Relaxed point defects in LaY2Ga4 (Immm)

Each is one defect in a periodic cell, named by the atoms that it adds and removes. Nearby atoms may have rearranged, and its site needn't be the most stable one. Unless it was free, the lattice is the bulk crystal's, which may come from another functional.

One La vacancy (Ga28La6Y14), relaxed in r2SCAN:
48
Lattice="4.1668 8.8081 0 6.2502 2.202 9.1344 12.5003 -4.4041 0" pbc="T T T"
La 4.154 -0.002 0.003
La 8.333 -0.004 0.001
La 4.16 4.442 0.003
Ga 10.441 -2.173 1.246
Ga 2.073 2.231 1.248
Ga 14.594 2.178 1.242
Ga 6.245 2.177 1.255
Ga 10.423 2.226 1.251
Ga 6.23 6.566 1.254
Ga 10.418 6.61 1.253
Ga 12.498 -2.121 2.73
Ga 16.663 2.128 2.733
Ga 4.153 2.161 2.705
Ga 8.335 2.199 2.714
Ga 12.514 2.241 2.69
Ga 8.317 6.612 2.692
Ga 12.521 6.595 2.696
Y 14.647 4.405 3.336
Y 6.192 8.813 3.337
Y 6.26 -0.011 3.376
Y 10.427 0.031 3.375
Y 14.587 -0.003 3.381
Y 6.24 4.372 3.378
Y 10.399 4.413 3.372
Y 16.725 -2.207 5.798
Y 8.27 2.201 5.799
Y 12.518 2.193 5.762
Y 16.677 2.234 5.756
Y 8.33 6.609 5.754
Y 12.49 6.575 5.759
Y 16.657 6.618 5.759
Ga 10.396 0.011 6.439
Ga 14.601 -0.005 6.442
Ga 10.403 4.366 6.445
Ga 14.582 4.407 6.421
Ga 18.765 4.445 6.429
Ga 6.254 4.478 6.402
Ga 10.419 8.728 6.404
Ga 12.499 -0.004 7.881
Ga 16.688 0.04 7.881
Ga 8.323 4.428 7.892
Ga 12.495 4.38 7.883
Ga 16.672 4.429 7.88
Ga 20.844 4.376 7.886
Ga 12.476 8.779 7.888
La 18.757 2.164 9.132
La 14.584 6.61 9.133
La 18.763 6.608 9.131

One Y vacancy (Ga28La7Y13), relaxed in r2SCAN:
48
Lattice="4.1668 8.8081 0 6.2502 2.202 9.1344 12.5003 -4.4041 0" pbc="T T T"
La 12.497 -4.395 0.004
La 4.18 -0.001 0.004
La 12.506 4.416 0.006
Ga 10.415 -2.195 1.24
Ga 6.265 2.199 1.239
Ga 10.419 6.598 1.245
Ga 2.084 2.226 1.298
Ga 10.4 2.2 1.265
Ga 14.598 2.207 1.252
Ga 6.253 6.595 1.31
Ga 12.483 -2.139 2.673
Ga 16.665 2.14 2.682
Ga 8.337 2.201 2.711
Ga 12.492 2.203 2.686
Ga 4.186 2.259 2.658
Ga 8.353 6.553 2.681
Ga 12.5 6.605 2.706
Y 6.292 0.009 3.359
Y 10.411 -0.007 3.379
Y 14.591 0.02 3.375
Y 6.253 4.38 3.384
Y 10.415 4.41 3.38
Y 14.55 4.397 3.354
Y 16.615 -2.255 5.727
Y 16.721 2.25 5.742
Y 16.719 6.56 5.735
Y 8.336 2.198 5.775
Y 12.498 2.202 5.752
Y 8.288 6.637 5.757
Y 12.498 6.622 5.776
Ga 10.419 0.002 6.435
Ga 14.59 -0.013 6.406
Ga 6.248 4.401 6.43
Ga 10.413 4.41 6.434
Ga 14.595 4.406 6.423
Ga 10.413 8.816 6.443
Ga 18.749 4.402 6.522
Ga 12.505 0.002 7.861
Ga 16.662 -0.023 7.851
Ga 8.335 4.408 7.903
Ga 12.511 4.386 7.865
Ga 16.65 4.403 7.911
Ga 20.847 4.426 7.902
Ga 12.501 8.819 7.915
La 14.577 2.19 9.123
La 18.744 2.196 9.125
La 10.423 6.601 9.105
La 14.586 6.609 9.121

One Ga vacancy (Ga27La7Y14), relaxed in r2SCAN:
48
Lattice="4.1668 8.8081 0 6.2502 2.202 9.1344 12.5003 -4.4041 0" pbc="T T T"
La 12.497 -4.398 0.006
La 4.168 -0.006 0
La 8.324 0.034 0.006
La 12.491 0.044 0.004
La 4.166 4.404 0.004
La 8.346 4.361 0.004
La 12.505 4.364 0.012
Ga 10.414 -2.203 1.247
Ga 10.422 6.61 1.233
Ga 2.068 2.221 1.257
Ga 6.248 2.196 1.255
Ga 10.412 2.209 1.284
Ga 14.594 2.211 1.264
Ga 6.258 6.587 1.258
Ga 12.497 -2.189 2.709
Ga 4.162 2.21 2.685
Ga 8.318 2.198 2.735
Ga 12.511 2.193 2.724
Ga 16.674 2.185 2.711
Ga 8.343 6.593 2.686
Ga 12.495 6.618 2.681
Y 6.223 -0.003 3.38
Y 10.421 -0.016 3.372
Y 14.582 0.007 3.381
Y 6.25 4.394 3.378
Y 10.438 4.426 3.374
Y 14.582 4.407 3.386
Y 6.259 8.809 3.375
Y 16.668 -2.185 5.767
Y 8.334 2.202 5.764
Y 12.501 2.183 5.767
Y 16.67 2.289 5.771
Y 16.67 6.517 5.766
Y 8.338 6.595 5.76
Y 12.496 6.618 5.755
Ga 10.426 -0.017 6.426
Ga 14.588 0.003 6.427
Ga 6.237 4.417 6.434
Ga 10.415 4.401 6.438
Ga 14.538 4.4 6.392
Ga 18.814 4.407 6.369
Ga 10.42 8.813 6.445
Ga 12.509 -0.052 7.869
Ga 16.661 0.046 7.881
Ga 8.32 4.412 7.89
Ga 12.501 4.405 7.875
Ga 20.837 4.403 7.882
Ga 12.512 8.802 7.89
